Relaxed point defects in CuAg2PS4 (Pmn21)

Each is one defect in a periodic cell, named by the atoms that it adds and removes. Nearby atoms may have rearranged, and its site needn't be the most stable one. Unless it was free, the lattice is the bulk crystal's, which may come from another functional.

One S vacancy (Ag16Cu8P8S31, charge +2), loosely relaxed in r2SCAN:
63
Lattice="7.1964 6.9423 -6.363 7.1964 -6.9423 -6.363 -7.1964 6.9423 -6.363" pbc="T T T"
S 7.351 5.815 -16.987
Ag 9.341 4.696 -15.788
Ag 5.273 4.785 -15.757
Cu 6.531 7.447 -15.788
S 3.572 8.019 -13.796
S 5.503 4.688 -13.253
S 8.911 4.692 -13.275
S 1.723 11.623 -13.253
Ag 1.419 2.369 -13.188
S 1.732 4.753 -13.178
Cu 3.655 6.007 -12.756
P 7.207 5.723 -12.674
P 0.006 12.637 -12.686
Ag 5.579 2.241 -12.584
Ag 8.812 2.247 -12.605
P -0.034 5.746 -12.649
Ag 1.609 9.172 -12.567
S 7.18 -1.094 -10.57
S -0.103 5.9 -10.618
S 7.238 5.913 -10.639
S 3.704 -0.589 -10.484
S 10.761 -0.619 -10.471
S 3.698 6.327 -10.447
S -1.964 2.221 -10.087
S 5.424 2.249 -10.062
S 9.04 2.255 -10.079
S 1.927 9.172 -10.063
S -1.869 9.217 -10.01
Cu 7.249 0.956 -9.608
Cu 0.025 7.935 -9.566
P 3.733 1.206 -9.469
P 10.732 1.194 -9.49
P -3.568 8.145 -9.476
P 3.646 8.144 -9.484
Ag 5.235 -2.235 -9.382
Ag -1.998 4.653 -9.356
Ag 5.367 4.685 -9.367
Ag 9.16 4.71 -9.385
Ag 9.176 -2.256 -9.345
Ag 1.86 5.337 -9.146
S 3.713 1.065 -7.413
S -3.62 8.002 -7.419
S 3.594 7.998 -7.432
S 0.003 0.599 -7.297
S 7.195 0.602 -7.296
S -0.008 7.515 -7.252
S 5.465 -2.235 -6.885
S -1.715 4.664 -6.859
S 1.688 4.645 -6.835
S 5.489 4.65 -6.848
Cu 3.549 -0.934 -6.395
Cu 3.598 5.943 -6.433
Cu -3.58 5.954 -6.396
Ag 1.694 2.147 -6.274
P -0.023 5.71 -6.286
Ag 5.553 -4.688 -6.222
Ag -1.625 2.207 -6.201
Ag 5.684 2.202 -6.13
S 3.61 -0.604 -4.072
S 1.938 2.254 -3.751
S -1.863 2.264 -3.7
Cu 0.033 1.036 -3.276
S -0.112 0.536 -0.96

One S vacancy (Ag16Cu8P8S31, charge -2), loosely relaxed in r2SCAN:
63
Lattice="7.1964 6.9423 -6.363 7.1964 -6.9423 -6.363 -7.1964 6.9423 -6.363" pbc="T T T"
S 7.196 5.936 -16.965
Ag 5.239 4.563 -15.822
Ag 9.157 4.559 -15.822
P 3.644 8.183 -15.825
S 3.614 7.992 -13.773
S 1.709 4.705 -13.305
S 5.484 4.688 -13.279
S 8.905 4.688 -13.279
S 1.69 11.629 -13.232
Cu 3.576 5.929 -12.759
P 7.194 5.726 -12.7
P -0.001 12.695 -12.65
Ag 5.414 2.242 -12.568
Ag 8.977 2.243 -12.571
P -0.004 5.82 -12.579
Ag 1.569 9.145 -12.576
Ag 1.557 2.322 -12.475
S 7.192 -1.101 -10.564
S 7.197 5.888 -10.642
S 3.523 -0.584 -10.424
S 10.862 -0.589 -10.423
S 3.518 6.212 -10.425
S 5.289 2.239 -10.067
S 9.102 2.237 -10.069
S -1.89 2.418 -9.971
S 1.878 2.426 -9.967
S -1.806 9.022 -10.042
S 1.8 9.016 -10.045
Cu -0.003 1.127 -9.724
Cu 7.195 0.983 -9.639
Ag -1.303 5.195 -9.608
Ag 1.303 5.186 -9.613
P 3.548 1.246 -9.462
P 3.574 8.05 -9.501
P -3.575 8.051 -9.498
Ag 5.167 -2.273 -9.424
Ag 9.211 -2.272 -9.421
Ag 5.256 4.685 -9.384
Ag 9.138 4.684 -9.384
Cu 0 7.56 -9.403
S 3.666 7.954 -7.451
S 7.193 0.632 -7.386
S 3.583 1.052 -7.411
S -3.668 7.954 -7.448
S -0.001 0.564 -7.338
S -0.002 7.594 -7.092
S 5.479 -2.238 -6.946
S -1.71 4.726 -6.896
S 1.707 4.726 -6.89
S 5.503 4.689 -6.87
Cu 3.614 -1.012 -6.396
Ag -1.585 2.278 -6.283
Ag 1.586 2.276 -6.282
Cu -3.592 5.949 -6.345
Cu 3.59 5.952 -6.345
Ag 5.627 2.206 -6.208
P -0.001 5.715 -6.249
Ag 5.635 -4.619 -6.116
S 3.678 -0.729 -4.061
S -1.945 2.176 -3.765
S 1.944 2.177 -3.764
Cu -0.001 0.988 -3.213
S 0 0.619 -0.895

One S vacancy (Ag16Cu8P8S31, charge +1, atomic moments summing to 0.7 μB), loosely relaxed in r2SCAN:
63
Lattice="7.1964 6.9423 -6.363 7.1964 -6.9423 -6.363 -7.1964 6.9423 -6.363" pbc="T T T"
S 7.345 5.81 -16.989
P 3.547 8.137 -15.852
Ag 9.357 4.69 -15.763
Ag 5.286 4.776 -15.756
Cu 6.552 7.451 -15.779
S 3.574 8.02 -13.801
S 5.505 4.68 -13.253
S 8.905 4.681 -13.268
S 1.716 11.624 -13.268
Ag 1.431 2.358 -13.177
S 1.746 4.741 -13.164
Cu 3.667 6.006 -12.757
P 7.207 5.72 -12.673
P -0.02 5.75 -12.654
P 0.005 12.635 -12.683
Ag 5.56 2.221 -12.557
Ag 8.822 2.237 -12.592
Ag 1.612 9.182 -12.556
S 7.206 -1.092 -10.585
S -0.096 5.887 -10.617
S 7.232 5.911 -10.637
S 3.676 -0.569 -10.474
S 10.767 -0.618 -10.463
S 3.71 6.335 -10.454
S -1.941 2.22 -10.078
S 5.42 2.24 -10.06
S 9.06 2.25 -10.077
S 1.928 9.17 -10.059
S -1.867 9.209 -10.024
Cu 7.243 0.957 -9.6
Cu 0.028 7.92 -9.571
P 3.623 1.286 -9.517
P -3.567 8.14 -9.485
P 3.65 8.149 -9.486
Ag 5.224 -2.206 -9.375
Ag 5.353 4.657 -9.379
Ag 9.166 4.71 -9.397
Ag 9.179 -2.264 -9.33
Ag -2.01 4.659 -9.347
Ag 1.872 5.319 -9.169
S 3.675 1.059 -7.443
S -3.614 7.987 -7.432
S 3.601 7.996 -7.436
S -0.004 0.597 -7.281
S 7.204 0.599 -7.285
S -0.007 7.519 -7.254
S 5.479 -2.236 -6.879
S -1.715 4.676 -6.856
S 1.695 4.652 -6.853
S 5.488 4.655 -6.857
Cu 3.557 -0.947 -6.409
Cu 3.603 5.945 -6.423
Cu -3.594 5.958 -6.368
Ag 1.721 2.165 -6.277
P -0.013 5.715 -6.283
Ag 5.556 -4.684 -6.21
Ag -1.631 2.219 -6.193
Ag 5.623 2.201 -6.154
S 3.617 -0.605 -4.088
S 1.938 2.252 -3.753
S -1.864 2.279 -3.69
Cu 0.031 1.035 -3.276
S -0.115 0.535 -0.958

One S vacancy (Ag16Cu8P8S31, charge -1, atomic moments summing to 0.6 μB), loosely relaxed in r2SCAN:
63
Lattice="7.1964 6.9423 -6.363 7.1964 -6.9423 -6.363 -7.1964 6.9423 -6.363" pbc="T T T"
S 7.195 5.886 -16.997
Ag 5.234 4.63 -15.804
Ag 9.158 4.629 -15.803
P 3.64 8.13 -15.837
S 3.61 7.945 -13.787
S 5.483 4.686 -13.279
S 8.904 4.687 -13.279
S 1.705 11.617 -13.263
S 1.689 4.655 -13.226
Cu 3.559 5.898 -12.764
P 7.194 5.724 -12.696
P -0.001 12.662 -12.682
Ag 1.581 9.149 -12.618
Ag 1.598 2.242 -12.491
Ag 5.394 2.26 -12.542
Ag 8.997 2.261 -12.541
P -0.004 5.757 -12.497
S 7.192 -1.163 -10.617
S 7.196 5.878 -10.638
S 3.587 -0.631 -10.446
S 10.798 -0.633 -10.444
S 3.541 6.247 -10.443
S -1.854 9.099 -10.081
S 1.851 9.098 -10.082
S 5.296 2.189 -10.044
S 9.089 2.186 -10.043
S -1.905 2.306 -9.994
S 1.9 2.309 -9.993
Cu 7.19 0.89 -9.581
Cu -0.001 1.028 -9.649
P 3.551 1.189 -9.474
Ag -1.319 5.515 -9.539
Ag 1.329 5.511 -9.522
P -3.599 8.087 -9.505
P 3.596 8.086 -9.506
Ag 5.263 4.661 -9.417
Ag 9.131 4.66 -9.418
Ag 5.212 -2.277 -9.341
Ag 9.17 -2.276 -9.337
Cu 0 7.915 -9.34
S -3.651 7.957 -7.459
S 3.648 7.957 -7.459
S 3.586 1.002 -7.424
S -0.003 0.576 -7.306
S 7.193 0.56 -7.299
S -0.001 7.624 -7.077
S -1.695 4.729 -7.009
S 1.693 4.727 -6.999
S 5.499 -2.287 -6.867
S 5.489 4.674 -6.901
Cu 3.631 -1.045 -6.402
Cu -3.579 5.931 -6.381
Cu 3.58 5.931 -6.378
Ag 5.614 2.208 -6.253
Ag -1.635 2.292 -6.296
Ag 1.634 2.285 -6.297
P -0.002 5.713 -6.292
Ag 5.596 -4.7 -6.129
S 3.655 -0.694 -4.08
S -1.922 2.198 -3.769
S 1.919 2.198 -3.77
Cu -0.003 0.976 -3.217
S -0.001 0.595 -0.907

One Ag vacancy (Ag15Cu8P8S32, charge -1), relaxed in r2SCAN:
63
Lattice="7.1964 6.9423 -6.363 7.1964 -6.9423 -6.363 -7.1964 6.9423 -6.363" pbc="T T T"
S 7.174 5.877 -16.998
P 3.604 8.145 -15.855
Ag 5.225 4.706 -15.751
Ag 9.147 4.725 -15.76
S 3.609 7.999 -13.806
S 1.699 11.635 -13.25
S 1.697 4.62 -13.187
S 5.488 4.699 -13.24
S 8.897 4.703 -13.25
Cu 3.555 5.943 -12.792
P 0.056 5.727 -12.674
P 7.191 5.751 -12.664
P 0.007 12.731 -12.698
Ag 5.46 2.199 -12.597
Ag 8.833 2.242 -12.577
Ag 1.626 9.181 -12.577
S 7.218 -1.053 -10.626
S 0.022 5.907 -10.619
S 7.195 5.912 -10.617
S 3.61 -0.614 -10.451
S 3.588 6.349 -10.468
S 10.767 -0.609 -10.447
S 1.914 2.214 -10.226
S -1.884 2.234 -10.083
S 5.299 2.243 -10.079
S 9.096 2.255 -10.069
S -1.897 9.185 -10.053
S 1.91 9.2 -10.065
Cu 0.045 0.988 -9.617
Cu 7.19 0.987 -9.577
Cu 0.007 7.94 -9.588
P 3.555 1.224 -9.521
P 3.611 8.144 -9.487
Ag 5.244 -2.23 -9.379
Ag 1.975 4.619 -9.448
Ag -1.938 4.7 -9.405
Ag 5.22 4.702 -9.413
Ag 9.167 4.724 -9.386
P -3.603 8.134 -9.447
Ag 9.143 -2.271 -9.316
S 3.598 1.049 -7.465
S -3.718 8.037 -7.432
S 3.616 7.993 -7.437
S 0 0.605 -7.293
S 7.186 0.611 -7.268
S -0.012 7.561 -7.272
S 5.515 -2.242 -6.878
S -1.718 4.718 -6.887
S 1.698 4.705 -6.918
S 5.498 4.714 -6.907
Cu 3.618 -0.983 -6.413
Cu 3.597 5.95 -6.397
Cu -3.615 6.006 -6.394
P 0 5.748 -6.312
Ag 5.603 -4.722 -6.235
Ag 1.659 2.235 -6.231
Ag -1.615 2.251 -6.207
Ag 5.541 2.254 -6.199
S 3.614 -0.604 -4.095
S -1.873 2.238 -3.695
S 1.904 2.238 -3.739
Cu 0.022 0.984 -3.124
S 0.138 0.666 -0.828

One Cu vacancy (Ag16Cu7P8S32, charge -1), loosely relaxed in r2SCAN:
63
Lattice="7.1964 6.9423 -6.363 7.1964 -6.9423 -6.363 -7.1964 6.9423 -6.363" pbc="T T T"
S 7.198 6.05 -17.009
P 3.59 8.187 -15.864
Ag 5.337 4.768 -15.769
Ag 9.057 4.764 -15.768
S 3.581 8.004 -13.805
S 1.697 11.639 -13.254
S 1.697 4.667 -13.24
S 5.497 4.682 -13.242
S 8.895 4.684 -13.241
Cu 3.596 5.947 -12.802
P 0.001 5.718 -12.651
P 7.196 5.765 -12.663
Ag 5.562 2.232 -12.567
Ag 8.834 2.234 -12.566
Ag 1.637 9.187 -12.566
P -0.001 12.69 -12.626
Ag 1.629 2.191 -12.532
S 7.198 -1.092 -10.621
S 0.002 5.874 -10.602
S 7.198 5.881 -10.609
S 3.6 6.354 -10.483
S 3.604 -0.589 -10.443
S 10.787 -0.588 -10.443
S 5.369 2.218 -10.05
S 9.025 2.219 -10.051
S -1.948 2.26 -10.06
S 1.951 2.264 -10.059
S -1.894 9.212 -10.055
S 1.894 9.21 -10.056
Cu 7.198 0.928 -9.55
Cu -0.001 7.934 -9.595
P 3.608 1.245 -9.502
P -3.596 8.148 -9.491
P 3.598 8.147 -9.492
Ag 5.208 -2.237 -9.383
Ag 9.189 -2.241 -9.382
Ag -2.015 4.686 -9.398
Ag 2.022 4.69 -9.393
Ag 5.233 4.692 -9.401
Ag 9.165 4.693 -9.398
S 3.618 1.062 -7.443
S -3.598 7.979 -7.445
S 3.598 7.977 -7.446
S -0.003 0.54 -7.346
S 0.002 7.53 -7.276
S 7.197 0.583 -7.245
S 5.5 -2.274 -6.878
S -1.705 4.68 -6.885
S 1.705 4.677 -6.882
S 5.498 4.695 -6.893
Cu 3.602 -0.994 -6.437
Cu -3.599 5.947 -6.377
Cu 3.599 5.945 -6.379
P 0.001 5.723 -6.306
Ag 5.561 -4.751 -6.17
Ag -1.578 2.188 -6.243
Ag 1.575 2.183 -6.247
Ag 5.561 2.244 -6.202
S 3.599 -0.589 -4.118
S -1.898 2.252 -3.719
S 1.9 2.25 -3.723
Cu 0.001 0.983 -3.211
S -0.001 0.599 -0.927

One interstitial S atom (Ag16Cu8P8S33, charge -2), loosely relaxed in r2SCAN:
65
Lattice="7.1964 6.9423 -6.363 7.1964 -6.9423 -6.363 -7.1964 6.9423 -6.363" pbc="T T T"
Cu 7.343 6.581 -15.88
P 3.572 8.295 -15.788
Ag 5.167 4.845 -15.661
Ag 9.415 4.764 -15.602
S 3.586 7.977 -13.734
Ag 1.055 2.157 -13.494
S 1.777 11.725 -13.305
S 1.698 4.626 -13.187
S 5.51 4.572 -13.197
S 8.991 4.603 -13.151
P 7.238 5.663 -12.753
Cu 3.642 5.882 -12.807
P 0.03 5.738 -12.602
P 0.01 12.766 -12.64
Ag 5.433 2.107 -12.486
Ag 8.889 2.134 -12.484
Ag 1.774 9.354 -12.496
S 0.166 0.602 -11.481
S 7.194 6.114 -10.783
S 0.097 11.593 -10.653
S 7.254 -1.125 -10.53
S 10.896 -0.44 -10.459
S 0.039 5.828 -10.548
S 3.591 -0.449 -10.446
S 3.771 6.342 -10.449
S 2.257 2.555 -10.183
S 5.538 2.231 -9.972
S 8.971 2.229 -9.968
S -2.095 2.525 -9.956
S 1.986 9.139 -9.984
S -1.809 9.139 -9.939
P 3.7 1.39 -9.48
Cu 0.089 7.867 -9.53
P 3.704 8.133 -9.477
P -3.553 8.162 -9.511
Ag 5.168 -2.115 -9.353
Cu 7.244 0.839 -9.392
Ag 8.888 4.739 -9.436
Ag 9.359 -2.096 -9.297
Ag 5.491 4.717 -9.299
Ag 2.132 4.873 -9.256
Ag -2.058 4.937 -9.242
S 6.907 7.093 -8.047
S 0.005 0.437 -7.536
S -3.757 8.074 -7.458
S 3.644 1.119 -7.418
S 3.67 8.027 -7.406
S -0.014 7.55 -7.197
S 7.271 0.63 -7.122
S 5.523 -2.234 -6.844
S -1.711 4.733 -6.777
S 1.703 4.714 -6.812
S 5.434 4.67 -6.781
Cu 3.646 -0.945 -6.432
Ag 1.488 2.17 -6.416
Cu 3.625 5.969 -6.417
Cu -3.6 6.058 -6.366
Ag -1.536 2.175 -6.318
Ag 5.588 -4.708 -6.163
P 0.007 5.747 -6.222
Ag 5.582 2.253 -6.095
S 3.508 -0.581 -4.103
S 2.121 2.443 -3.919
S -1.897 2.386 -3.776
Cu 0.172 1.4 -3.608

One interstitial S atom (Ag16Cu8P8S33, charge -1, atomic moments summing to 0.8 μB), loosely relaxed in r2SCAN:
65
Lattice="7.1964 6.9423 -6.363 7.1964 -6.9423 -6.363 -7.1964 6.9423 -6.363" pbc="T T T"
S 7.248 4.702 -17.007
Cu 7.285 6.622 -15.884
P 3.581 8.277 -15.792
Ag 5.122 4.8 -15.62
S 3.586 7.975 -13.739
Ag 1.062 2.126 -13.467
S 1.782 11.726 -13.301
S 1.689 4.609 -13.193
S 5.503 4.571 -13.174
S 8.971 4.614 -13.192
P 7.229 5.659 -12.755
Cu 3.62 5.878 -12.811
P 0.024 5.729 -12.603
P 0.009 12.712 -12.636
Ag 5.454 2.092 -12.475
Ag 8.913 2.146 -12.502
Ag 1.769 9.33 -12.493
S 0.205 0.572 -11.526
S 7.245 6.092 -10.779
S 0.043 5.841 -10.554
S 7.249 -1.11 -10.542
S 10.905 -0.459 -10.458
S 3.763 6.359 -10.454
S 3.615 -0.439 -10.445
S 2.205 2.537 -10.138
S 8.983 2.211 -9.987
S 5.512 2.263 -9.963
S -1.827 9.136 -9.961
S 1.973 9.158 -9.982
S -2.052 2.487 -9.932
P 3.684 1.401 -9.467
Cu 0.079 7.877 -9.524
P 3.689 8.146 -9.474
P -3.57 8.162 -9.512
Ag 5.182 -2.12 -9.356
Cu 7.215 0.863 -9.413
Ag 8.944 4.701 -9.43
Ag 2.231 -2.147 -9.273
Ag 9.333 -2.091 -9.309
Ag 5.544 4.767 -9.317
Ag -2.037 4.918 -9.271
Ag 2.127 4.877 -9.274
S 6.907 7.114 -7.997
S -0.01 0.46 -7.49
S -3.749 8.079 -7.456
S 3.656 1.113 -7.406
S 3.682 8.03 -7.403
S -0.002 7.559 -7.201
S 7.282 0.612 -7.139
S 5.513 -2.237 -6.849
S -1.702 4.742 -6.798
S 1.711 4.715 -6.824
S 5.444 4.657 -6.824
Cu 3.638 -0.954 -6.426
Ag 1.511 2.183 -6.396
Cu 3.622 5.97 -6.415
Cu -3.58 6.064 -6.378
Ag -1.563 2.207 -6.307
P 0.017 5.752 -6.232
Ag 5.599 -4.683 -6.122
Ag 5.613 2.247 -6.121
S 3.518 -0.579 -4.101
S 2.087 2.434 -3.896
S -1.902 2.384 -3.773
Cu 0.146 1.372 -3.589

One interstitial Ag atom (Ag17Cu8P8S32, charge +1), relaxed in r2SCAN:
65
Lattice="7.1964 6.9423 -6.363 7.1964 -6.9423 -6.363 -7.1964 6.9423 -6.363" pbc="T T T"
S 7.244 5.835 -16.934
P 3.667 8.133 -15.803
Ag 5.293 4.652 -15.699
Ag 9.185 4.65 -15.694
S 3.668 7.965 -13.757
S 5.549 4.627 -13.205
S 8.951 4.635 -13.201
S 1.766 4.698 -13.156
S 1.75 11.562 -13.189
Cu 3.722 5.947 -12.713
P 7.247 5.682 -12.637
P 0.048 5.771 -12.572
P 0.046 12.592 -12.607
Ag 1.643 2.146 -12.487
Ag 5.589 2.177 -12.496
Ag 8.905 2.187 -12.504
Ag 1.727 9.122 -12.507
S 7.261 -1.092 -10.564
S 7.244 5.811 -10.588
S 10.937 -0.59 -10.455
S 0.052 5.88 -10.54
S 3.56 -0.603 -10.437
S 3.677 6.306 -10.413
S 1.932 2.246 -10.003
S 5.351 2.201 -10.003
S 9.143 2.205 -10.01
S -1.831 2.256 -10.002
S -1.837 9.142 -10.002
S 1.944 9.149 -10.013
Cu 0.048 0.956 -9.585
Cu 7.248 0.94 -9.518
Cu 0.056 7.9 -9.489
Ag 5.189 -2.127 -9.359
Ag 9.357 -2.139 -9.355
P 3.631 1.185 -9.434
P -3.533 8.099 -9.428
P 3.633 8.101 -9.428
Ag -1.939 4.705 -9.325
Ag 2.048 4.699 -9.333
Ag 5.281 4.656 -9.324
Ag 9.202 4.656 -9.322
Ag 7.265 -3.723 -8.321
S 3.624 1.026 -7.389
S -3.568 7.958 -7.387
S 3.666 7.955 -7.387
S 0.044 0.534 -7.263
S 7.245 0.601 -7.209
S 0.052 7.531 -7.202
S 5.531 -2.246 -6.799
S 5.54 4.614 -6.826
S -1.661 4.683 -6.827
S 1.748 4.668 -6.839
Cu -3.578 5.914 -6.367
Cu 3.662 5.896 -6.395
Cu 3.591 -0.992 -6.346
P 0.05 5.719 -6.255
Ag -1.53 2.225 -6.221
Ag 1.616 2.217 -6.216
Ag 5.664 -4.796 -6.124
Ag 5.564 2.172 -6.134
S 3.62 -0.64 -4.045
S -1.877 2.237 -3.708
S 1.974 2.232 -3.708
Cu 0.039 0.933 -3.308
S 0.047 0.495 -0.906

One interstitial Cu atom (Ag16Cu9P8S32, charge +1), relaxed in r2SCAN:
65
Lattice="7.1964 6.9423 -6.363 7.1964 -6.9423 -6.363 -7.1964 6.9423 -6.363" pbc="T T T"
S 7.172 5.899 -16.97
P 3.616 8.165 -15.846
Ag 5.248 4.684 -15.735
Ag 9.121 4.877 -15.67
S 3.603 8.011 -13.798
S 1.7 4.685 -13.288
S 5.481 4.668 -13.238
S 8.888 4.662 -13.217
S 1.689 11.595 -13.223
Cu 3.596 5.942 -12.821
P 7.183 5.717 -12.654
P 0.002 12.671 -12.651
Ag 1.638 2.249 -12.552
Ag 5.505 2.214 -12.565
Ag 8.839 2.193 -12.603
Ag 1.604 9.124 -12.535
S -0.026 5.671 -10.666
S 7.246 -1.039 -10.607
S 7.176 5.86 -10.602
S 3.598 -0.59 -10.487
S 10.852 -0.572 -10.467
S 3.715 6.437 -10.493
Cu 1.532 7.194 -10.395
S 5.313 2.235 -10.062
S 9.098 2.241 -10.088
S 1.908 2.263 -10.055
S -1.959 9.163 -10.079
S 2.134 9.331 -10.067
S -1.884 2.305 -10.02
Cu 0.004 1.009 -9.593
Cu 7.212 1.001 -9.585
P 3.606 1.196 -9.489
Ag 5.26 -2.177 -9.43
Ag 9.24 -2.217 -9.423
Ag 5.252 4.665 -9.373
Ag 9.129 4.677 -9.363
Cu -0.726 7.403 -9.407
P 3.803 8.276 -9.448
Ag 2.24 4.675 -9.302
Ag -2.134 4.768 -9.255
S 3.592 1.041 -7.442
S -3.639 7.976 -7.449
S 3.671 8.029 -7.421
S 0.004 0.57 -7.275
S 7.174 0.598 -7.279
S -0.031 7.519 -7.274
S 5.455 -2.276 -6.928
S 1.722 4.694 -6.85
S 5.491 4.685 -6.871
S -1.703 4.66 -6.81
P 7.158 -1.248 -6.406
Cu 3.571 -0.994 -6.417
Cu -3.623 5.925 -6.441
Cu 3.624 5.969 -6.409
P 0.004 5.72 -6.278
Ag -1.589 2.191 -6.182
Ag 1.624 2.224 -6.22
Ag 5.524 2.231 -6.213
Ag 5.617 -4.711 -6.139
S 3.53 -0.606 -4.11
S -1.678 2.295 -3.651
S 1.856 2.267 -3.708
Cu 0.08 0.919 -3.164
P 3.523 1.21 -3.133
S 0.021 0.589 -0.884

One interstitial P atom (Ag16Cu8P9S32, charge +3), loosely relaxed in r2SCAN:
65
Lattice="7.1964 6.9423 -6.363 7.1964 -6.9423 -6.363 -7.1964 6.9423 -6.363" pbc="T T T"
S 7.198 6.703 -17.571
P 3.635 8.118 -15.757
Ag 4.955 4.556 -15.575
Ag 9.458 4.555 -15.572
S 3.701 7.948 -13.727
S 1.72 4.834 -13.342
S 5.501 4.548 -13.16
S 8.916 4.556 -13.155
S 1.747 11.397 -13.171
P 7.206 5.619 -12.682
Cu 3.672 5.9 -12.734
P 0.007 1.362 -12.551
P 0.009 5.803 -12.646
Ag 5.375 2.066 -12.493
Ag 9.043 2.067 -12.5
Ag 2.145 2.564 -12.453
Ag 1.746 8.949 -12.416
S 7.203 5.922 -10.661
S 7.205 -1.089 -10.584
S 0.015 5.831 -10.597
S 3.358 -0.59 -10.448
S 11.048 -0.591 -10.449
S 3.716 6.346 -10.432
S 5.31 2.129 -10.004
S 9.103 2.132 -10.01
S -1.872 9.123 -9.955
S 1.884 9.126 -9.952
S -1.934 2.377 -9.948
S 1.945 2.374 -9.947
Ag 5.176 -2.076 -9.48
Ag 9.236 -2.084 -9.489
Cu 7.208 0.891 -9.502
Cu 0.004 7.807 -9.461
P -3.632 8.14 -9.472
P 3.644 8.142 -9.477
P 3.576 1.178 -9.394
Cu 0.003 1.342 -9.408
Ag 5.28 4.59 -9.414
Ag 9.12 4.59 -9.403
Ag -2.011 4.874 -9.311
Ag 2.046 4.87 -9.302
S 3.51 1.01 -7.363
S -3.7 7.898 -7.398
S 3.719 7.888 -7.404
S 0.001 0.485 -7.285
S 7.203 0.677 -7.219
S 0.011 7.574 -7.179
S 5.493 -2.11 -6.973
S 5.47 4.454 -6.818
S -1.69 4.683 -6.846
S 1.702 4.676 -6.841
P 7.206 5.47 -6.627
Cu 3.547 -1.034 -6.364
Cu 3.65 5.847 -6.415
Cu -3.635 5.858 -6.413
P 0.008 5.744 -6.273
Ag -1.498 2.223 -6.175
Ag 1.497 2.213 -6.174
Ag 5.061 -4.386 -6.094
Ag 5.463 2.008 -6.055
S 3.494 -0.6 -4.059
Cu 0.001 1.238 -3.798
S -1.939 2.375 -3.679
S 1.948 2.368 -3.679
S 0.019 0.167 -1.548

One interstitial P atom (Ag16Cu8P9S32, charge +2, atomic moments summing to 0.7 μB), loosely relaxed in r2SCAN:
65
Lattice="7.1964 6.9423 -6.363 7.1964 -6.9423 -6.363 -7.1964 6.9423 -6.363" pbc="T T T"
S 7.201 6.69 -17.585
P 3.638 8.128 -15.755
Ag 4.948 4.567 -15.586
Ag 9.46 4.565 -15.581
S 3.701 7.956 -13.727
S 1.733 4.855 -13.329
S 5.499 4.551 -13.172
S 8.922 4.56 -13.163
S 1.741 11.389 -13.167
P 7.206 5.621 -12.699
Cu 3.682 5.919 -12.721
P 0.007 1.381 -12.591
P 0.01 5.804 -12.645
Ag 5.377 2.076 -12.492
Ag 9.038 2.078 -12.498
Ag 2.163 2.577 -12.484
Ag 1.755 8.952 -12.411
S 7.201 5.923 -10.679
S 7.204 -1.081 -10.581
S 0.013 5.834 -10.594
S 3.384 -0.586 -10.445
S 11.019 -0.587 -10.448
S 3.724 6.339 -10.43
S 5.315 2.132 -9.999
S 9.096 2.136 -10.005
S -1.948 2.385 -9.954
S 1.959 2.384 -9.953
S -1.874 9.122 -9.953
S 1.884 9.122 -9.95
Ag 5.185 -2.084 -9.464
Ag 9.222 -2.09 -9.468
Cu 7.209 0.897 -9.485
Cu 0.003 7.81 -9.459
P -3.628 8.128 -9.458
P 3.641 8.128 -9.46
P 3.571 1.188 -9.39
Cu 0.004 1.366 -9.431
Ag 5.291 4.591 -9.397
Ag 9.104 4.592 -9.392
Ag -2.015 4.871 -9.31
Ag 2.048 4.87 -9.303
S 3.508 1.017 -7.361
S -3.685 7.866 -7.407
S 3.703 7.857 -7.41
S 0.003 0.477 -7.312
S 7.204 0.683 -7.206
S 0.009 7.569 -7.178
S 5.485 -2.091 -6.964
S 5.478 4.444 -6.81
S -1.68 4.672 -6.843
S 1.694 4.668 -6.839
P 7.206 5.491 -6.611
Cu -3.629 5.823 -6.403
Cu 3.649 5.812 -6.407
Cu 3.547 -1.016 -6.347
P 0.008 5.745 -6.267
Ag -1.494 2.21 -6.174
Ag 1.497 2.204 -6.173
Ag 5.045 -4.37 -6.124
Ag 5.454 2.009 -6.049
S 3.486 -0.607 -4.057
Cu 0.001 1.239 -3.808
S -1.944 2.369 -3.676
S 1.951 2.363 -3.675
S 0.016 0.139 -1.57

S in place of one Ag atom (Ag15Cu8P8S33, charge +1), loosely relaxed in r2SCAN:
64
Lattice="7.1964 6.9423 -6.363 7.1964 -6.9423 -6.363 -7.1964 6.9423 -6.363" pbc="T T T"
S 7.225 5.842 -17.013
P 3.573 8.129 -15.857
Ag 5.241 4.728 -15.763
Ag 9.2 4.684 -15.782
S 3.616 8.009 -13.801
S 5.507 4.683 -13.26
S 8.911 4.69 -13.281
S 1.714 11.608 -13.271
S 1.748 4.763 -13.222
Cu 3.618 5.984 -12.778
Ag 5.442 2.193 -12.686
P 7.21 5.717 -12.674
P -0.009 5.781 -12.684
P 0.012 12.669 -12.715
Ag 8.877 2.239 -12.567
Ag 1.66 9.175 -12.567
S 1.377 2.494 -11.812
S 7.189 -1.065 -10.618
S -0.043 5.923 -10.645
S 7.219 5.851 -10.629
S 3.559 -0.57 -10.542
S 3.629 6.34 -10.464
S 10.748 -0.634 -10.433
S -1.929 2.215 -10.113
S 5.319 2.261 -10.148
S 9.077 2.254 -10.062
S -1.879 9.2 -10.057
S 1.92 9.172 -10.066
S 1.732 2.312 -9.89
Cu 7.205 0.989 -9.622
Cu 0.012 7.938 -9.571
Ag 5.188 -2.236 -9.463
Cu -0.137 0.856 -9.514
P 3.722 1.154 -9.498
P -3.575 8.118 -9.51
P 3.626 8.14 -9.472
Ag 9.129 -2.332 -9.353
Ag -1.98 4.664 -9.417
Ag 5.242 4.697 -9.407
Ag 9.219 4.727 -9.395
Ag 1.912 4.908 -9.323
S 3.63 1.055 -7.477
S -3.709 8 -7.502
S 3.611 7.964 -7.429
S 7.221 0.632 -7.313
S 0.011 7.558 -7.262
S -0.005 0.612 -7.248
S 5.517 -2.22 -6.954
S -1.687 4.692 -6.915
S 1.712 4.694 -6.872
S 5.504 4.669 -6.911
Cu -3.576 5.955 -6.514
Cu 3.606 -0.986 -6.443
Cu 3.621 5.924 -6.377
Ag 5.552 -4.685 -6.265
Ag 1.653 2.235 -6.258
P -0.002 5.751 -6.308
Ag 5.6 2.216 -6.171
Ag -1.639 2.259 -6.176
S 3.629 -0.614 -4.153
S 1.914 2.217 -3.785
S -1.86 2.228 -3.678
Cu 0.068 0.933 -3.205
S 0.04 0.581 -0.924
